Relaxed surfaces of LaRh6Sb4 (P-6m2)

Miller indices refer to the conventional cell with roughly a = 7.6 Å, c = 4.1 Å. A slab's termination, or an adsorbate's site, needn't be the most stable one. Unless it was free, the lattice is the bulk crystal's, which may come from another functional.

A (20-21) slab (3 La, 18 Rh and 12 Sb atoms), relaxed in RPBE with the first 11 atoms held:
33
Lattice="7.6788 0 0 3.8394 10.6105 0 0 0 22.3846" pbc="T T F"
Sb 7.679 6 10.411
Rh 7.679 3.289 10.484
Rh 3.839 0.292 10.911
Rh 6.158 8.161 11.022
Rh 9.199 8.161 11.022
La 0 0 11.275
Rh 2.323 5.159 11.456
Rh 5.355 5.159 11.456
Sb 2.217 2.413 11.573
Sb 5.462 2.413 11.573
Sb 3.839 7.396 11.974
Sb 7.679 2.816 7.825
Rh 7.679 0.208 8.332
Rh 6.209 4.971 8.529
Rh 9.148 4.971 8.529
Rh 7.679 7.671 8.49
La 3.839 7.311 8.746
Sb 6.15 9.826 8.865
Sb 9.208 9.826 8.865
Rh 2.272 1.944 9.017
Rh 5.406 1.944 9.017
Sb 3.839 4.084 9.127
Rh 7.679 6.527 13.02
Sb 7.679 9.281 13.06
Rh 3.839 3.568 13.343
Rh 2.152 0.706 13.519
Rh 5.527 0.706 13.519
La 7.679 3.113 13.875
Rh 5.348 8.312 13.86
Rh 10.01 8.312 13.86
Sb 2.185 5.638 14.178
Sb 5.494 5.638 14.178
Sb 3.839 10.363 14.719

A (20-21) slab (3 La, 18 Rh and 12 Sb atoms), relaxed in RPBE with the first 16 atoms held:
33
Lattice="7.6788 0 0 3.8394 10.6105 0 0 0 22.3846" pbc="T T F"
Sb 7.679 2.816 6.575
Rh 7.679 0.208 7.082
Rh 7.679 7.671 7.24
Rh 6.209 4.971 7.279
Rh 9.148 4.971 7.279
La 3.839 7.311 7.496
Sb 6.15 9.826 7.615
Sb 9.208 9.826 7.615
Rh 2.272 1.944 7.767
Rh 5.406 1.944 7.767
Sb 3.839 4.084 7.877
Rh 7.679 3.289 9.234
Sb 7.679 6 9.161
Rh 3.839 0.292 9.661
Rh 6.158 8.161 9.772
Rh 9.199 8.161 9.772
La 3.839 10.568 10.033
Rh 2.333 5.146 10.131
Rh 5.346 5.146 10.131
Sb 2.242 2.43 10.33
Sb 5.437 2.43 10.33
Sb 3.839 7.279 10.692
Rh 7.679 6.516 11.757
Sb 7.679 9.267 11.806
Rh 3.839 3.61 12.098
Rh 2.137 0.682 12.25
Rh 5.542 0.682 12.25
La 7.679 3.063 12.629
Rh 5.335 8.283 12.57
Rh 10.023 8.283 12.57
Sb 2.169 5.622 12.918
Sb 5.51 5.622 12.918
Sb 3.839 10.324 13.466

A (20-21) slab with CO added as an adsorbate (1 C, 3 La, 1 O, 18 Rh and 12 Sb atoms), relaxed in RPBE with the first 17 atoms held:
35
Lattice="7.6788 0 0 3.8394 10.6105 0 0 0 22.3846" pbc="T T F"
Sb 3.839 10.363 6.416
Sb 2.185 5.638 6.957
Sb 5.494 5.638 6.957
La 7.679 3.113 7.26
Rh 5.348 8.312 7.275
Rh 10.01 8.312 7.275
Rh 2.152 0.706 7.615
Rh 5.527 0.706 7.615
Rh 3.839 3.568 7.792
Rh 7.679 6.527 8.115
Sb 7.679 9.281 8.074
Sb 3.839 7.396 9.161
Sb 2.217 2.413 9.562
Sb 5.462 2.413 9.562
Rh 2.323 5.159 9.678
Rh 5.355 5.159 9.678
La 0 0 9.86
Rh 6.168 8.228 10.139
Rh 3.834 0.262 10.2
Rh 9.155 8.197 10.172
Rh 7.678 3.327 10.572
Sb 7.685 6.009 10.655
Sb 3.876 4.141 11.969
Rh 2.293 1.984 12.106
Rh 5.387 1.98 12.113
Sb 9.15 9.837 12.317
Sb 6.129 9.883 12.271
La 3.735 7.358 12.549
Rh 9.179 4.985 12.554
Rh 6.26 5.072 12.685
Rh 7.499 7.604 12.71
Rh 7.647 0.225 12.785
Sb 7.692 2.824 13.241
C 6.187 6.696 13.875
O 5.332 7.04 14.687

A (20-21) slab with CO added as an adsorbate (1 C, 3 La, 1 O, 18 Rh and 12 Sb atoms), relaxed in RPBE with the first 17 atoms held:
35
Lattice="7.6788 0 0 3.8394 10.6105 0 0 0 22.3846" pbc="T T F"
Sb 3.839 10.363 6.416
Sb 2.185 5.638 6.957
Sb 5.494 5.638 6.957
La 7.679 3.113 7.26
Rh 5.348 8.312 7.275
Rh 10.01 8.312 7.275
Rh 2.152 0.706 7.615
Rh 5.527 0.706 7.615
Rh 3.839 3.568 7.792
Rh 7.679 6.527 8.115
Sb 7.679 9.281 8.074
Sb 3.839 7.396 9.161
Sb 2.217 2.413 9.562
Sb 5.462 2.413 9.562
Rh 2.323 5.159 9.678
Rh 5.355 5.159 9.678
La 0 0 9.86
Rh 3.839 0.263 10.198
Rh 6.187 8.2 10.184
Rh 9.17 8.2 10.184
Rh 7.679 3.324 10.571
Sb 7.679 6.011 10.672
Sb 3.839 4.124 11.992
Rh 2.279 1.972 12.107
Rh 5.4 1.972 12.107
Sb 6.144 9.867 12.286
Sb 9.213 9.867 12.286
La 3.839 7.352 12.416
Rh 6.217 4.984 12.577
Rh 9.141 4.984 12.577
Rh 7.679 0.228 12.833
Rh 7.679 7.663 12.763
Sb 7.679 2.83 13.252
C 7.679 7.17 14.554
O 7.679 6.925 15.696
